Relaxed surfaces of Mo3Pt (Pm-3n)

Miller indices refer to the conventional cell with roughly a = 5.0 Å. A slab's termination, or an adsorbate's site, needn't be the most stable one. Unless it was free, the lattice is the bulk crystal's, which may come from another functional.

A (100) slab (18 Mo and 6 Pt atoms), relaxed in r2SCAN with the first 8 atoms held:
24
Lattice="4.9846 0 0 0 4.9846 0 0 0 28.2875" pbc="T T F"
Mo 0 2.492 12.275
Pt 0 0 13.521
Mo 2.492 1.246 13.521
Mo 2.492 3.738 13.521
Mo 0 2.492 14.767
Mo 1.246 0 16.013
Mo 3.738 0 16.013
Pt 2.492 2.492 16.013
Mo 0 2.492 7.46
Pt 0 0 8.369
Mo 2.492 1.239 8.622
Mo 2.492 3.746 8.622
Mo 0 2.492 9.762
Mo 1.236 0 10.976
Mo 3.749 0 10.976
Pt 2.492 2.492 11.022
Mo 0 2.492 17.314
Pt 0 0 18.458
Mo 2.492 1.225 18.493
Mo 2.492 3.76 18.493
Mo 0 2.492 19.834
Mo 1.219 0 20.805
Mo 3.765 0 20.805
Pt 2.492 2.492 20.988

A (100) slab (36 Mo and 12 Pt atoms), relaxed in r2SCAN:
48
Lattice="7.0492 0 0 0 7.0492 0 0 0 29.5337" pbc="T T F"
Mo 1.762 1.762 7.494
Pt 0.007 0.007 8.503
Pt 3.517 3.517 8.503
Mo 4.422 0.843 8.677
Mo 6.152 2.681 8.677
Mo 0.843 4.422 8.677
Mo 2.681 6.152 8.677
Mo 5.287 5.287 9.662
Mo 1.762 1.762 9.781
Mo 6.182 0.894 11.029
Mo 4.392 2.63 11.029
Mo 2.63 4.392 11.029
Mo 0.894 6.182 11.029
Pt 7.043 3.531 11.054
Pt 3.531 7.043 11.054
Mo 5.287 5.287 12.186
Mo 1.762 1.762 12.348
Mo 4.402 0.884 13.537
Mo 6.171 2.641 13.537
Pt 3.543 3.543 13.498
Mo 0.884 4.402 13.537
Mo 2.641 6.171 13.537
Pt 7.03 7.03 13.498
Mo 1.762 1.762 14.771
Mo 5.287 5.287 14.763
Pt 3.506 0.019 16.035
Mo 6.165 0.878 15.997
Mo 4.408 2.647 15.997
Pt 0.019 3.506 16.035
Mo 2.647 4.408 15.997
Mo 0.878 6.165 15.997
Mo 5.287 5.287 17.186
Mo 1.762 1.762 17.347
Pt 0.007 0.007 18.48
Mo 4.419 0.867 18.505
Mo 6.155 2.657 18.505
Pt 3.518 3.518 18.48
Mo 0.867 4.419 18.505
Mo 2.657 6.155 18.505
Mo 5.287 5.287 19.753
Mo 1.762 1.762 19.872
Mo 6.206 0.898 20.857
Mo 4.368 2.627 20.857
Mo 2.627 4.368 20.857
Mo 0.898 6.206 20.857
Pt 7.042 3.532 21.03
Pt 3.532 7.042 21.03
Mo 5.287 5.287 22.04

A (111) slab (48 Mo and 16 Pt atoms), relaxed in r2SCAN:
64
Lattice="7.0492 0 0 0 12.2096 0 0 0 26.0914" pbc="T T F"
Pt 7.048 12.196 7.513
Mo 5.267 2.226 8.243
Mo 2.816 0.379 8.276
Mo 2.451 3.442 8.312
Mo 6.362 6.575 8.31
Mo 1.76 8.354 8.332
Mo 6.021 9.564 8.259
Pt 6.997 4.092 8.693
Pt 3.573 10.142 8.728
Mo 5.23 0.093 9.377
Mo 0.98 1.55 9.381
Mo 4.274 4.576 9.368
Mo 1.799 6.192 9.391
Mo 4.467 7.521 9.36
Mo 0.871 10.578 9.381
Pt 3.54 2.034 10.257
Pt 7.022 8.156 10.297
Mo 6.172 2.526 10.885
Mo 1.727 4.085 10.867
Mo 6.154 5.583 10.858
Mo 2.661 8.628 10.883
Mo 5.322 10.195 10.892
Mo 2.63 11.715 10.905
Pt 0.003 12.202 11.519
Pt 3.533 6.095 11.608
Mo 4.408 3.564 12.332
Mo 0.886 6.587 12.327
Mo 5.239 8.148 12.33
Mo 4.393 0.5 12.357
Mo 1.777 2.049 12.353
Mo 0.925 9.666 12.363
Pt 7.027 4.057 13.048
Pt 3.547 10.188 13.044
Mo 6.181 1.535 13.734
Mo 2.6 4.578 13.728
Mo 1.747 12.195 13.738
Mo 5.335 6.097 13.761
Mo 2.639 7.657 13.764
Mo 6.166 10.68 13.759
Pt 7.041 8.15 14.483
Pt 3.521 2.043 14.572
Mo 0.895 2.53 15.186
Mo 5.252 4.05 15.2
Mo 0.864 5.616 15.208
Mo 4.419 8.662 15.233
Mo 1.798 10.159 15.224
Mo 4.401 11.718 15.207
Pt 7.034 0.001 15.835
Pt 3.552 6.088 15.795
Mo 2.545 0.485 16.71
Mo 5.344 1.942 16.714
Mo 2.653 3.667 16.71
Mo 6.107 6.724 16.731
Mo 1.726 8.052 16.7
Mo 6.3 9.668 16.724
Pt 7.001 4.102 17.364
Pt 3.577 10.152 17.399
Mo 0.708 1.656 17.815
Mo 4.553 4.68 17.833
Mo 1.764 5.89 17.76
Mo 4.212 7.67 17.782
Mo 1.073 10.803 17.779
Mo 5.307 12.018 17.848
Pt 3.526 2.048 18.579

A (211) slab (30 Mo and 10 Pt atoms), relaxed in r2SCAN:
40
Lattice="7.0492 0 0 0 8.6335 0 0 0 23.7372" pbc="T T F"
Mo 2.417 3.568 7.644
Mo 4.632 7.885 7.644
Pt 6.963 2.748 7.811
Pt 0.086 7.065 7.811
Mo 1.719 0.458 7.939
Mo 5.33 4.775 7.939
Mo 4.253 2.224 8.339
Mo 2.796 6.541 8.339
Mo 6.13 0.734 9.286
Mo 0.919 5.051 9.286
Mo 1.776 2.173 9.777
Mo 5.273 6.49 9.777
Pt 3.497 0.045 9.909
Pt 3.552 4.362 9.909
Mo 6.191 3.637 10.324
Mo 0.858 7.953 10.324
Mo 4.408 2.155 11.324
Mo 2.642 6.472 11.324
Pt 0 1.439 11.869
Mo 1.744 3.597 11.869
Pt 0 5.756 11.869
Mo 5.305 7.914 11.869
Mo 2.642 0.723 12.413
Mo 4.408 5.04 12.413
Mo 6.191 3.558 13.413
Mo 0.858 7.875 13.413
Pt 3.552 2.833 13.828
Pt 3.497 7.15 13.828
Mo 5.273 0.705 13.961
Mo 1.776 5.022 13.961
Mo 0.919 2.144 14.452
Mo 6.13 6.46 14.452
Mo 2.796 0.654 15.398
Mo 4.253 4.97 15.398
Mo 5.33 2.42 15.799
Mo 1.719 6.736 15.799
Pt 0.086 0.13 15.927
Pt 6.963 4.447 15.927
Mo 2.417 3.626 16.093
Mo 4.632 7.943 16.093

A (210) slab (60 Mo and 20 Pt atoms), relaxed in r2SCAN:
80
Lattice="4.9846 0 0 0 22.2916 0 0 0 25.7258" pbc="T T F"
Pt 0 22.11 7.626
Mo 0 4.479 8.106
Mo 0 15.55 8.125
Mo 2.492 0.553 8.328
Pt 2.492 3.345 8.328
Pt 2.492 14.395 8.336
Mo 2.492 6.085 8.517
Mo 2.492 11.627 8.53
Mo 2.492 17.138 8.52
Mo 1.292 8.972 8.649
Mo 3.692 8.972 8.649
Mo 1.311 19.973 8.574
Mo 3.673 19.973 8.574
Mo 0 2.247 8.912
Mo 0 13.371 9.036
Pt 0 6.787 9.318
Pt 0 17.832 9.338
Mo 0 11.113 9.974
Mo 0 0.112 10.275
Mo 2.492 1.727 10.536
Mo 1.256 4.493 10.597
Mo 3.729 4.493 10.597
Mo 2.492 7.283 10.626
Mo 2.492 12.862 10.617
Mo 1.245 15.571 10.649
Mo 3.74 15.571 10.649
Mo 2.492 18.361 10.614
Pt 2.492 21.282 10.551
Pt 2.492 10.097 10.762
Mo 0 20.043 11.11
Mo 0 8.972 11.263
Pt 0 2.348 11.732
Pt 0 13.314 11.802
Mo 0 6.615 12.167
Mo 0 17.819 12.271
Mo 1.244 0.006 12.798
Mo 3.741 0.006 12.798
Mo 2.492 2.814 12.807
Mo 2.492 19.539 12.839
Pt 2.492 5.573 12.863
Mo 2.492 8.332 12.919
Mo 1.244 11.14 12.928
Mo 3.741 11.14 12.928
Mo 2.492 13.899 12.887
Pt 2.492 16.719 12.863
Mo 0 15.618 13.455
Mo 0 4.531 13.559
Pt 0 20.123 13.924
Pt 0 8.798 13.994
Mo 0 2.174 14.463
Mo 0 13.395 14.616
Pt 2.492 1.049 14.964
Mo 2.492 3.863 15.1
Mo 1.256 6.653 15.129
Mo 3.729 6.653 15.129
Mo 2.492 15.076 15.112
Mo 1.245 17.866 15.077
Mo 3.74 17.866 15.077
Mo 2.492 20.575 15.109
Mo 2.492 9.419 15.19
Pt 2.492 12.155 15.175
Mo 0 11.034 15.451
Mo 0 0.033 15.752
Pt 0 4.359 16.408
Pt 0 15.605 16.388
Mo 0 20.066 16.69
Mo 0 8.899 16.814
Mo 1.292 2.174 17.077
Mo 3.692 2.174 17.077
Mo 2.492 5.061 17.209
Mo 1.311 13.465 17.151
Mo 3.673 13.465 17.151
Mo 2.492 16.3 17.206
Mo 2.492 21.811 17.195
Pt 2.492 7.801 17.398
Mo 2.492 10.593 17.398
Pt 2.492 19.043 17.39
Mo 0 6.667 17.62
Mo 0 17.887 17.601
Pt 0 11.328 18.1

A (110) slab (36 Mo and 12 Pt atoms), relaxed in r2SCAN:
48
Lattice="4.9846 0 0 0 14.0985 0 0 0 25.1539" pbc="T T F"
Mo 1.246 12.357 7.604
Mo 3.738 12.357 7.604
Mo 0 0.921 8.312
Mo 2.492 9.655 8.291
Mo 0 7.96 8.416
Mo 2.492 2.61 8.454
Pt 2.492 0.078 8.917
Pt 0 10.509 8.875
Pt 0 3.565 9.036
Pt 2.492 6.993 8.999
Mo 0 6.145 9.944
Mo 2.492 11.421 9.899
Mo 0 13.265 9.932
Mo 2.492 4.414 9.98
Mo 1.245 8.774 10.797
Mo 3.74 8.774 10.797
Mo 1.25 1.797 10.863
Mo 3.734 1.797 10.863
Mo 0 11.387 11.642
Mo 0 4.37 11.713
Mo 2.492 6.23 11.673
Mo 2.492 13.261 11.688
Pt 2.492 10.539 12.521
Pt 0 0 12.577
Pt 2.492 3.56 12.633
Pt 0 7.049 12.577
Mo 0 9.729 13.441
Mo 2.492 0.838 13.466
Mo 0 2.712 13.511
Mo 2.492 7.869 13.481
Mo 1.25 12.301 14.291
Mo 3.734 12.301 14.291
Mo 1.245 5.324 14.357
Mo 3.74 5.324 14.357
Mo 0 0.834 15.222
Mo 0 7.953 15.21
Mo 2.492 9.684 15.174
Mo 2.492 2.678 15.255
Pt 0 10.533 16.117
Pt 2.492 7.106 16.155
Pt 2.492 14.02 16.236
Pt 0 3.59 16.279
Mo 0 6.138 16.738
Mo 2.492 11.488 16.7
Mo 0 13.177 16.842
Mo 2.492 4.444 16.863
Mo 1.246 1.742 17.55
Mo 3.738 1.742 17.55

A (310) slab (84 Mo and 28 Pt atoms), relaxed in r2SCAN:
112
Lattice="4.9846 0 0 0 31.5251 0 0 0 25.6138" pbc="T T F"
Mo 1.284 29.11 7.691
Mo 3.701 29.11 7.691
Mo 2.492 16.364 7.754
Mo 2.492 0.221 7.855
Pt 2.492 2.97 8.017
Mo 0 4.166 7.961
Pt 2.492 19.033 7.984
Mo 0 20.202 7.962
Pt 0 10.716 8.266
Pt 0 26.773 8.258
Mo 2.492 5.672 8.548
Mo 0 17.838 8.465
Mo 0 1.894 8.596
Mo 2.492 21.703 8.579
Mo 1.312 8.486 8.938
Mo 3.672 8.486 8.938
Mo 2.492 11.499 9.074
Mo 1.279 24.583 9.146
Mo 3.705 24.583 9.146
Mo 0 31.065 9.243
Pt 2.492 14.229 9.336
Mo 0 15.478 9.292
Pt 0 6.274 9.448
Mo 2.492 27.251 9.36
Pt 0 22.306 9.506
Mo 0 13.043 9.838
Pt 2.492 30 9.908
Mo 2.492 17.068 9.954
Mo 2.492 1.187 10.094
Mo 0 28.811 10.297
Mo 1.249 19.785 10.405
Mo 3.736 19.785 10.405
Mo 1.244 3.864 10.469
Mo 3.741 3.864 10.469
Mo 2.492 6.631 10.775
Mo 0 10.696 10.88
Mo 2.492 22.493 10.858
Pt 2.492 9.54 11.043
Mo 0 26.407 10.993
Pt 0 17.449 11.185
Pt 0 1.487 11.336
Mo 2.492 12.246 11.372
Pt 2.492 25.259 11.432
Mo 0 8.253 11.471
Mo 1.239 14.994 11.783
Mo 3.745 14.994 11.783
Mo 0 24.079 11.768
Mo 2.492 27.971 11.784
Mo 1.241 30.719 12.192
Mo 3.743 30.719 12.192
Mo 0 5.897 12.347
Mo 0 21.637 12.316
Mo 2.492 17.784 12.383
Mo 2.492 1.922 12.491
Pt 0 12.695 12.614
Pt 2.492 4.729 12.807
Pt 2.492 20.491 12.807
Pt 0 28.287 13
Mo 2.492 7.536 13.122
Mo 2.492 23.198 13.231
Mo 0 3.56 13.267
Mo 0 19.345 13.298
Mo 1.241 10.264 13.422
Mo 3.743 10.264 13.422
Mo 2.492 13.011 13.829
Mo 0 16.903 13.846
Mo 1.239 25.989 13.83
Mo 3.745 25.989 13.83
Mo 0 1.205 14.143
Pt 2.492 15.723 14.182
Mo 2.492 28.737 14.241
Pt 0 7.971 14.278
Pt 0 23.533 14.428
Mo 0 14.576 14.621
Pt 2.492 31.442 14.571
Mo 0 30.286 14.734
Mo 2.492 2.827 14.839
Mo 2.492 18.49 14.756
Mo 1.244 5.593 15.145
Mo 3.741 5.593 15.145
Mo 1.249 21.198 15.208
Mo 3.736 21.198 15.208
Mo 0 12.172 15.317
Mo 2.492 8.271 15.519
Pt 2.492 10.983 15.706
Mo 2.492 23.914 15.66
Mo 0 27.94 15.776
Pt 0 18.677 16.108
Pt 0 3.184 16.166
Mo 2.492 13.732 16.253
Mo 0 25.504 16.322
Pt 2.492 26.753 16.278
Mo 0 9.917 16.371
Mo 1.279 16.4 16.468
Mo 3.705 16.4 16.468
Mo 2.492 29.483 16.54
Mo 1.312 0.972 16.676
Mo 3.672 0.972 16.676
Mo 0 7.563 17.018
Mo 2.492 19.28 17.035
Mo 2.492 3.785 17.065
Mo 0 23.144 17.149
Pt 0 30.267 17.347
Pt 0 14.21 17.356
Pt 2.492 6.488 17.597
Pt 2.492 21.95 17.63
Mo 0 5.291 17.652
Mo 0 20.78 17.652
Mo 2.492 9.237 17.759
Mo 1.284 11.873 17.923
Mo 3.701 11.873 17.923
Mo 2.492 24.619 17.86

A (221) slab (84 Mo and 28 Pt atoms), relaxed in r2SCAN:
112
Lattice="11.1458 0 0 -4.4583 13.375 0 0 0 26.2106" pbc="T T F"
Pt 8.997 3.155 7.396
Mo 0.451 2.693 7.606
Mo 6.399 2.818 7.581
Mo 5.525 0.008 8.071
Mo 3.192 6.554 8.13
Pt 1.341 0.371 8.169
Mo 3.562 2.239 8.306
Mo 7.867 5.596 8.329
Pt -1.112 7.139 8.258
Mo 0.958 8.862 8.367
Mo 5.796 12.38 8.4
Mo 7.717 0.737 8.586
Mo 5.533 7.356 8.735
Pt 2.154 4.393 8.82
Mo 5.105 4.402 8.857
Pt 0.076 11.159 8.912
Mo -0.465 4.518 8.957
Mo 3.034 11.17 9.043
Mo -2.52 11.068 9.129
Mo 10.036 1.495 9.296
Mo 7.668 8.131 9.458
Pt 3.394 8.639 9.595
Mo 3.41 0.227 9.704
Mo 1.151 6.909 9.71
Mo 5.577 10.309 9.707
Mo 7.757 3.561 9.776
Pt 5.612 1.875 9.961
Mo -1.201 8.896 10.198
Mo 1.1 2.184 10.293
Mo -3.9 12.584 10.547
Mo -1.759 5.843 10.644
Mo 3.867 5.884 10.553
Mo 1.716 12.616 10.578
Pt 6.597 5.882 10.693
Pt 4.473 12.714 10.711
Mo 3.361 3.007 10.971
Mo 1.11 9.633 10.999
Pt 10.03 3.306 11.365
Mo 1.118 5.023 11.438
Mo -1.119 11.686 11.391
Mo 7.85 1.721 11.541
Mo 5.516 8.398 11.457
Pt 7.753 10.046 11.456
Mo 3.335 10.453 11.803
Mo 5.56 3.696 11.968
Pt 2.361 0.71 12.229
Pt -0.015 7.422 12.189
Mo 2.797 7.478 12.206
Mo 10.725 0.758 12.314
Mo 8.339 7.451 12.287
Mo 5.09 0.731 12.381
Mo 5.559 11.139 12.709
Mo 7.796 4.476 12.754
Mo 1.151 3.131 13.055
Pt 3.344 4.83 13.105
Mo -1.11 9.842 13.052
Pt 1.115 11.517 13.105
Mo 5.536 6.529 13.156
Mo 3.339 13.192 13.159
Mo -1.109 5.184 13.457
Mo -3.33 11.896 13.501
Mo 1.598 8.929 13.83
Mo 9.495 2.208 13.924
Mo 7.109 8.902 13.897
Mo 3.891 2.181 14.005
Pt 6.703 2.238 14.022
Pt 4.326 8.949 13.981
Mo 1.127 5.964 14.243
Mo -1.106 12.582 14.408
Mo -1.162 7.939 14.67
Mo 1.172 1.262 14.754
Mo 5.569 4.636 14.773
Pt 7.804 6.354 14.845
Mo 3.348 11.348 14.819
Pt 5.622 12.989 14.755
Mo 5.577 0.027 15.212
Mo 3.327 6.652 15.24
Pt 0.091 3.777 15.517
Pt -2.243 10.321 15.499
Mo 8.447 3.816 15.566
Mo 0.513 10.419 15.633
Mo 2.82 3.775 15.658
Mo 6.129 10.451 15.663
Mo 5.588 7.476 15.917
Mo 7.889 0.764 16.013
Pt 1.075 7.785 16.249
Mo -1.07 6.099 16.434
Mo 5.537 2.75 16.5
Mo 3.278 9.433 16.506
Mo -3.348 12.726 16.504
Pt 3.294 1.02 16.616
Mo 10.165 1.529 16.752
Mo 7.797 8.164 16.915
Mo 4.749 11.967 17.081
Mo -0.805 11.865 17.168
Mo 7.153 5.141 17.254
Pt 2.153 11.875 17.299
Mo 1.583 5.258 17.353
Pt 4.534 5.267 17.391
Mo 1.155 2.304 17.476
Mo -1.029 8.923 17.625
Mo 5.73 0.797 17.843
Mo 7.579 10.655 17.81
Mo -1.18 4.064 17.881
Mo 3.126 7.42 17.904
Pt 7.8 2.521 17.953
Pt 5.347 9.289 18.042
Mo 3.496 3.106 18.081
Mo 1.163 9.652 18.14
Mo 0.289 6.842 18.629
Mo 6.236 6.967 18.605
Pt 8.837 6.505 18.814

A (321) slab (48 Mo and 16 Pt atoms), relaxed in r2SCAN:
64
Lattice="8.6335 0 0 2.8778 10.7679 0 0 0 24.5714" pbc="T T F"
Mo 3.543 8.675 7.498
Pt 9.842 10.056 7.666
Mo 8.03 1.781 7.813
Mo 5.117 5.717 7.756
Pt 5.78 10.156 7.816
Mo 9.472 7.422 7.918
Mo 4.949 1.126 8.024
Mo 3.588 3.685 8.083
Mo 9.277 4.24 8.583
Mo 2.233 1.832 8.765
Mo 6.529 3.303 8.812
Pt 2.807 6.139 8.769
Pt 7.336 6.17 8.795
Mo 7.867 8.826 9.033
Mo 4.995 7.904 9.188
Mo 3.544 10.613 9.241
Mo 6.466 0.577 9.972
Mo 10.782 8.682 10.024
Mo 5.083 5.022 10.208
Pt 4.356 2.373 10.333
Pt 8.607 2.334 10.374
Mo 2.142 4.097 10.548
Mo 6.598 10.409 10.461
Mo 9.385 6.736 10.69
Mo 7.895 4.824 11.21
Mo 6.529 7.479 11.252
Mo 3.531 6.555 11.513
Mo 2.122 1.172 11.565
Pt 4.353 9.255 11.589
Pt 8.682 9.198 11.673
Mo 7.939 0.178 11.959
Mo 6.489 2.887 11.97
Mo 5.022 0.958 12.602
Mo 3.572 3.667 12.613
Pt 5.707 5.416 12.899
Mo 0.756 2.674 13.006
Pt 10.037 5.359 12.982
Mo 2.225 8.058 13.058
Mo 7.861 7.135 13.319
Mo 6.494 9.789 13.361
Mo 5.004 7.878 13.881
Mo 3.614 10.517 14.023
Mo 7.791 4.204 14.11
Pt 2.904 1.511 14.197
Pt 7.155 1.472 14.238
Mo 9.306 9.592 14.364
Mo 3.607 5.932 14.548
Mo 5.045 3.268 14.6
Mo 2.211 4.001 15.33
Mo 9.395 6.71 15.384
Mo 6.522 5.788 15.538
Mo 4.982 0.543 15.76
Mo 0.645 2.014 15.807
Pt 7.054 8.444 15.777
Pt 2.948 8.475 15.802
Mo 5.112 10.374 15.988
Mo 7.924 0.161 16.489
Mo 6.562 2.72 16.547
Mo 4.917 7.192 16.654
Mo 3.481 2.064 16.758
Pt 8.609 4.457 16.755
Mo 9.272 8.897 16.816
Pt 4.547 4.558 16.906
Mo 2.212 5.938 17.073
